Relaxed structures from a DFT study of CO2 adsorbed on Si0.5Ge0.5(100), with OH on each dimer's Si and H on its Ge, on alternate sides of the row

They can include metastable forms and reference structures, such as a clean host or a free molecule. Learned potentials proposed many of the starting structures, and made any amorphous part.

A slab (CGe28H24O6Si28), relaxed in r2SCAN+rVV10 with the first 32 atoms held:
87
Lattice="11.0667 0 0 0 11.0667 0 0 0 28" pbc="T T F"
H 3.598 0.842 5.015
H 9.121 0.841 5.006
H 4.704 1.916 5.021
H 10.257 1.954 5.036
H 0.807 3.582 5.037
H 6.372 3.599 5.017
H 1.93 4.685 5.029
H 7.483 4.721 5.046
H 9.133 6.326 5.044
H 3.584 6.371 5
H 4.724 7.489 5.036
H 10.237 7.505 5.044
H 0.831 9.102 5.049
H 6.342 9.119 5.042
H 1.928 10.234 5.017
H 7.467 10.225 5.018
Ge 2.767 0 5.959
Ge 8.3 0 5.959
Si 0 2.767 5.959
Ge 5.533 2.767 5.959
Ge 2.767 5.533 5.959
Si 8.3 5.533 5.959
Si 0 8.3 5.959
Si 5.533 8.3 5.959
Si 1.383 1.383 7.343
Ge 6.917 1.383 7.343
Si 4.15 4.15 7.343
Ge 9.683 4.15 7.343
Si 1.383 6.917 7.343
Si 6.917 6.917 7.343
Ge 4.15 9.683 7.343
Ge 9.683 9.683 7.343
Si 2.723 2.809 8.675
Si 0.049 5.516 8.703
Ge 5.537 5.529 8.722
Ge 2.754 8.275 8.742
Si 8.257 8.305 8.688
Si 5.546 11.052 8.715
Ge 0.001 0.041 8.761
Ge 8.333 2.737 8.787
Ge 4.116 1.391 9.99
Ge 9.664 6.904 9.989
Si 1.366 4.132 10.132
Si 6.936 4.158 10.065
Si 1.398 9.697 10.06
Si 9.719 1.396 10.225
Ge 4.163 6.913 10.217
Ge 6.905 9.671 10.163
Ge 5.53 2.781 11.381
Si 8.289 5.536 11.359
Ge 11.052 8.325 11.375
Si 2.771 11.054 11.359
Si 0.037 2.767 11.571
Ge 2.726 5.493 11.616
Si 5.538 8.304 11.626
Ge 8.339 11.061 11.628
Si 1.451 1.289 12.812
Si 6.986 6.841 12.826
Si 4.085 9.76 12.833
Ge 6.834 1.431 12.934
Ge 9.65 4.238 12.858
Ge 1.289 6.981 12.939
Si 9.764 9.611 12.918
Ge 4.209 4.083 12.969
Si 5.01 0.425 14.113
Ge 3.264 2.156 14.139
Ge 7.781 3.327 14.147
Si 6.061 5.085 14.11
Ge 8.785 7.778 14.117
Ge 2.256 8.889 14.116
Si 0.484 10.606 14.078
Si 10.522 6.057 14.16
H 8.349 8.138 15.548
H 2.829 2.476 15.584
H 8.17 2.989 15.599
O 5.62 5.546 15.65
H 2.656 8.563 15.568
O 5.377 10.927 15.629
O 0.001 11.048 15.603
O 10.829 5.678 15.738
H 0.677 5.459 15.949
H 0.621 0.506 16.116
H 6.242 6.112 16.118
H 5.938 0.416 16.177
O 2.672 5.508 16.163
C 3.307 6.149 16.898
O 3.907 6.786 17.655

A slab (CGe28H24O6Si28), relaxed in r2SCAN+rVV10 with the first 32 atoms held:
87
Lattice="11.0667 0 0 0 11.0667 0 0 0 28" pbc="T T F"
H 3.598 0.842 5.015
H 9.121 0.841 5.006
H 4.704 1.916 5.021
H 10.257 1.954 5.036
H 0.807 3.582 5.037
H 6.372 3.599 5.017
H 1.93 4.685 5.029
H 7.483 4.721 5.046
H 9.133 6.326 5.044
H 3.584 6.371 5
H 4.724 7.489 5.036
H 10.237 7.505 5.044
H 0.831 9.102 5.049
H 6.342 9.119 5.042
H 1.928 10.234 5.017
H 7.467 10.225 5.018
Ge 2.767 0 5.959
Ge 8.3 0 5.959
Si 0 2.767 5.959
Ge 5.533 2.767 5.959
Ge 2.767 5.533 5.959
Si 8.3 5.533 5.959
Si 0 8.3 5.959
Si 5.533 8.3 5.959
Si 1.383 1.383 7.343
Ge 6.917 1.383 7.343
Si 4.15 4.15 7.343
Ge 9.683 4.15 7.343
Si 1.383 6.917 7.343
Si 6.917 6.917 7.343
Ge 4.15 9.683 7.343
Ge 9.683 9.683 7.343
Si 2.723 2.808 8.674
Si 0.046 5.517 8.703
Ge 5.538 5.529 8.722
Ge 2.756 8.275 8.741
Si 8.256 8.305 8.688
Si 5.547 11.05 8.715
Ge 0 0.042 8.761
Ge 8.332 2.74 8.787
Ge 4.117 1.389 9.988
Ge 9.661 6.904 9.991
Si 1.367 4.133 10.128
Si 6.935 4.158 10.067
Si 1.399 9.696 10.057
Si 9.715 1.396 10.225
Ge 4.165 6.915 10.218
Ge 6.904 9.67 10.166
Ge 5.533 2.775 11.38
Si 8.281 5.542 11.366
Ge 11.053 8.325 11.371
Si 2.772 11.053 11.357
Si 0.037 2.768 11.565
Ge 2.73 5.49 11.611
Si 5.538 8.305 11.634
Ge 8.336 11.062 11.631
Si 1.45 1.291 12.805
Si 6.987 6.848 12.846
Si 4.086 9.765 12.839
Ge 6.829 1.426 12.946
Ge 9.641 4.23 12.851
Ge 1.292 6.981 12.93
Si 9.768 9.613 12.913
Ge 4.225 4.092 12.96
Si 4.976 0.462 14.123
Ge 3.242 2.184 14.133
Si 6.068 5.097 14.136
Si 10.532 6.032 14.14
Ge 8.803 7.781 14.12
Ge 2.254 8.889 14.116
Si 0.486 10.61 14.073
Ge 7.778 3.326 14.15
H 2.797 2.495 15.574
H 8.206 2.99 15.593
H 8.38 8.155 15.551
H 2.652 8.547 15.565
O 0.004 11.053 15.598
O 5.283 0.095 15.719
O 10.877 5.485 15.666
O 5.729 5.649 15.658
H 5.858 10.41 15.894
H 0.57 0.607 16.066
H 5.483 4.97 16.295
H 0.207 6.115 16.274
O 5.475 2.897 16.929
C 6.196 2.109 17.393
O 6.919 1.351 17.884

A slab (CGe28H24O6Si28), relaxed in r2SCAN+rVV10 with the first 32 atoms held:
87
Lattice="11.0667 0 0 0 11.0667 0 0 0 28" pbc="T T F"
H 3.598 0.842 5.015
H 9.121 0.841 5.006
H 4.704 1.916 5.021
H 10.257 1.954 5.036
H 0.807 3.582 5.037
H 6.372 3.599 5.017
H 1.93 4.685 5.029
H 7.483 4.721 5.046
H 9.133 6.326 5.044
H 3.584 6.371 5
H 4.724 7.489 5.036
H 10.237 7.505 5.044
H 0.831 9.102 5.049
H 6.342 9.119 5.042
H 1.928 10.234 5.017
H 7.467 10.225 5.018
Ge 2.767 0 5.959
Ge 8.3 0 5.959
Si 0 2.767 5.959
Ge 5.533 2.767 5.959
Ge 2.767 5.533 5.959
Si 8.3 5.533 5.959
Si 0 8.3 5.959
Si 5.533 8.3 5.959
Si 1.383 1.383 7.343
Ge 6.917 1.383 7.343
Si 4.15 4.15 7.343
Ge 9.683 4.15 7.343
Si 1.383 6.917 7.343
Si 6.917 6.917 7.343
Ge 4.15 9.683 7.343
Ge 9.683 9.683 7.343
Si 2.723 2.809 8.673
Si 0.046 5.518 8.703
Ge 5.538 5.531 8.722
Ge 2.756 8.275 8.742
Si 8.255 8.303 8.688
Si 5.546 11.049 8.716
Ge 0.003 0.04 8.761
Ge 8.333 2.739 8.786
Ge 4.114 1.389 9.987
Ge 9.659 6.903 9.992
Si 1.37 4.136 10.128
Si 6.937 4.16 10.064
Si 1.401 9.697 10.061
Si 9.716 1.394 10.221
Ge 4.169 6.919 10.22
Ge 6.896 9.66 10.166
Ge 5.528 2.783 11.372
Si 8.278 5.541 11.369
Ge 11.051 8.326 11.371
Si 2.775 11.054 11.364
Si 0.04 2.767 11.56
Ge 2.733 5.498 11.611
Ge 8.335 11.051 11.617
Si 5.536 8.301 11.651
Si 1.446 1.295 12.805
Ge 9.651 4.228 12.845
Ge 6.827 1.418 12.915
Si 6.987 6.836 12.862
Ge 1.292 6.984 12.929
Si 9.759 9.61 12.91
Si 4.078 9.766 12.855
Ge 4.223 4.096 12.964
Si 4.998 0.452 14.119
Ge 3.253 2.177 14.124
Ge 7.793 3.294 14.129
Si 6.091 5.057 14.14
Si 10.537 6.029 14.139
Ge 8.808 7.772 14.121
Ge 2.232 8.902 14.118
Si 0.469 10.619 14.067
O 5.409 8.217 15.177
O 11.052 0.001 15.592
H 2.827 2.498 15.573
H 8.174 2.956 15.586
H 8.405 8.137 15.561
H 2.591 8.571 15.579
O 5.793 5.502 15.719
O 10.879 5.479 15.666
O 5.38 11.043 15.67
H 0.561 0.614 16.059
H 5.947 0.57 16.167
H 0.204 6.113 16.272
C 5.603 8.267 16.32
H 5.86 4.799 16.37
O 5.793 8.317 17.462

A slab (CGe28H24O6Si28), relaxed in r2SCAN+rVV10 with the first 32 atoms held:
87
Lattice="11.0667 0 0 0 11.0667 0 0 0 28" pbc="T T F"
H 3.598 0.842 5.015
H 9.121 0.841 5.006
H 4.704 1.916 5.021
H 10.257 1.954 5.036
H 0.807 3.582 5.037
H 6.372 3.599 5.017
H 1.93 4.685 5.029
H 7.483 4.721 5.046
H 9.133 6.326 5.044
H 3.584 6.371 5
H 4.724 7.489 5.036
H 10.237 7.505 5.044
H 0.831 9.102 5.049
H 6.342 9.119 5.042
H 1.928 10.234 5.017
H 7.467 10.225 5.018
Ge 2.767 0 5.959
Ge 8.3 0 5.959
Si 0 2.767 5.959
Ge 5.533 2.767 5.959
Ge 2.767 5.533 5.959
Si 8.3 5.533 5.959
Si 0 8.3 5.959
Si 5.533 8.3 5.959
Si 1.383 1.383 7.343
Ge 6.917 1.383 7.343
Si 4.15 4.15 7.343
Ge 9.683 4.15 7.343
Si 1.383 6.917 7.343
Si 6.917 6.917 7.343
Ge 4.15 9.683 7.343
Ge 9.683 9.683 7.343
Si 2.722 2.807 8.674
Si 0.046 5.517 8.703
Ge 5.537 5.533 8.721
Ge 2.756 8.276 8.742
Si 8.256 8.303 8.689
Si 5.547 11.048 8.715
Ge 0.004 0.04 8.761
Ge 8.333 2.74 8.785
Ge 4.114 1.385 9.987
Ge 9.659 6.903 9.994
Si 1.367 4.134 10.128
Si 6.938 4.164 10.061
Si 1.403 9.697 10.063
Si 9.717 1.394 10.22
Ge 4.167 6.919 10.22
Ge 6.901 9.663 10.167
Ge 5.528 2.785 11.363
Si 8.278 5.541 11.371
Ge 11.051 8.326 11.373
Si 2.778 11.05 11.369
Si 0.036 2.766 11.563
Ge 2.731 5.495 11.607
Si 5.539 8.301 11.648
Ge 8.339 11.056 11.621
Si 1.448 1.293 12.806
Ge 6.83 1.431 12.909
Ge 9.641 4.223 12.852
Si 6.981 6.834 12.863
Ge 1.291 6.981 12.928
Si 9.764 9.613 12.915
Si 4.087 9.759 12.862
Ge 4.224 4.095 12.951
Si 4.999 0.466 14.103
Ge 3.252 2.186 14.12
Ge 7.784 3.3 14.147
Si 6.079 5.052 14.146
Si 10.535 6.025 14.139
Ge 8.806 7.773 14.117
Ge 2.241 8.89 14.125
Si 0.478 10.616 14.074
H 2.829 2.505 15.568
H 8.181 2.944 15.59
H 8.408 8.139 15.56
H 2.612 8.546 15.579
O 0 11.063 15.599
O 5.767 5.388 15.731
O 10.881 5.479 15.665
O 5.397 11.065 15.653
H 5.499 6.29 15.939
H 0.556 0.635 16.053
H 5.906 0.637 16.161
O 5.425 8.193 16.227
H 0.2 6.111 16.278
C 6.053 8.853 16.953
O 6.676 9.476 17.702

A slab (CGe28H24O6Si28), relaxed in r2SCAN+rVV10 with the first 32 atoms held:
87
Lattice="11.0667 0 0 0 11.0667 0 0 0 28" pbc="T T F"
H 3.598 0.842 5.015
H 9.121 0.841 5.006
H 4.704 1.916 5.021
H 10.257 1.954 5.036
H 0.807 3.582 5.037
H 6.372 3.599 5.017
H 1.93 4.685 5.029
H 7.483 4.721 5.046
H 9.133 6.326 5.044
H 3.584 6.371 5
H 4.724 7.489 5.036
H 10.237 7.505 5.044
H 0.831 9.102 5.049
H 6.342 9.119 5.042
H 1.928 10.234 5.017
H 7.467 10.225 5.018
Ge 2.767 0 5.959
Ge 8.3 0 5.959
Si 0 2.767 5.959
Ge 5.533 2.767 5.959
Ge 2.767 5.533 5.959
Si 8.3 5.533 5.959
Si 0 8.3 5.959
Si 5.533 8.3 5.959
Si 1.383 1.383 7.343
Ge 6.917 1.383 7.343
Si 4.15 4.15 7.343
Ge 9.683 4.15 7.343
Si 1.383 6.917 7.343
Si 6.917 6.917 7.343
Ge 4.15 9.683 7.343
Ge 9.683 9.683 7.343
Si 5.539 0 8.711
Si 2.734 2.804 8.678
Si 0.038 5.519 8.707
Ge 5.531 5.538 8.721
Ge 2.753 8.278 8.741
Si 8.266 8.279 8.685
Ge 0.006 0.041 8.761
Ge 8.335 2.738 8.787
Ge 4.135 1.41 10.025
Ge 9.648 6.879 10.033
Si 1.368 4.134 10.112
Si 6.935 4.167 10.056
Si 1.403 9.699 10.066
Ge 6.899 9.658 10.106
Si 9.723 1.396 10.22
Ge 4.158 6.921 10.221
Ge 5.568 2.818 11.418
Si 8.239 5.511 11.419
Ge 11.056 8.32 11.38
Si 2.773 11.064 11.374
Si 0.048 2.778 11.557
Ge 2.715 5.487 11.603
Si 5.535 8.346 11.598
Ge 8.34 11.007 11.56
Si 1.452 1.308 12.819
Si 6.966 6.914 12.827
Ge 6.845 1.341 12.866
Ge 9.648 4.21 12.878
Ge 1.285 6.972 12.941
Si 9.766 9.616 12.908
Si 4.082 9.768 12.852
Ge 4.196 4.101 12.973
Si 5.011 0.441 14.129
Ge 3.264 2.172 14.147
Ge 8.798 7.795 14.125
Ge 2.242 8.887 14.114
Si 0.486 10.613 14.068
Ge 8.305 2.699 14.248
Si 5.59 5.605 14.207
Si 10.52 6.033 14.161
H 9.164 1.797 15.139
O 4.566 6.535 15.092
O 6.622 4.796 15.253
C 6.901 3.487 15.436
H 4.916 7.308 15.546
H 2.837 2.497 15.589
H 8.365 8.165 15.553
H 2.601 8.589 15.58
O 0.022 11.014 15.61
O 10.856 5.484 15.685
O 5.42 11.044 15.66
H 0.627 0.495 16.118
H 5.802 0.702 16.178
O 6.267 2.804 16.202
H 0.279 6.068 16.271
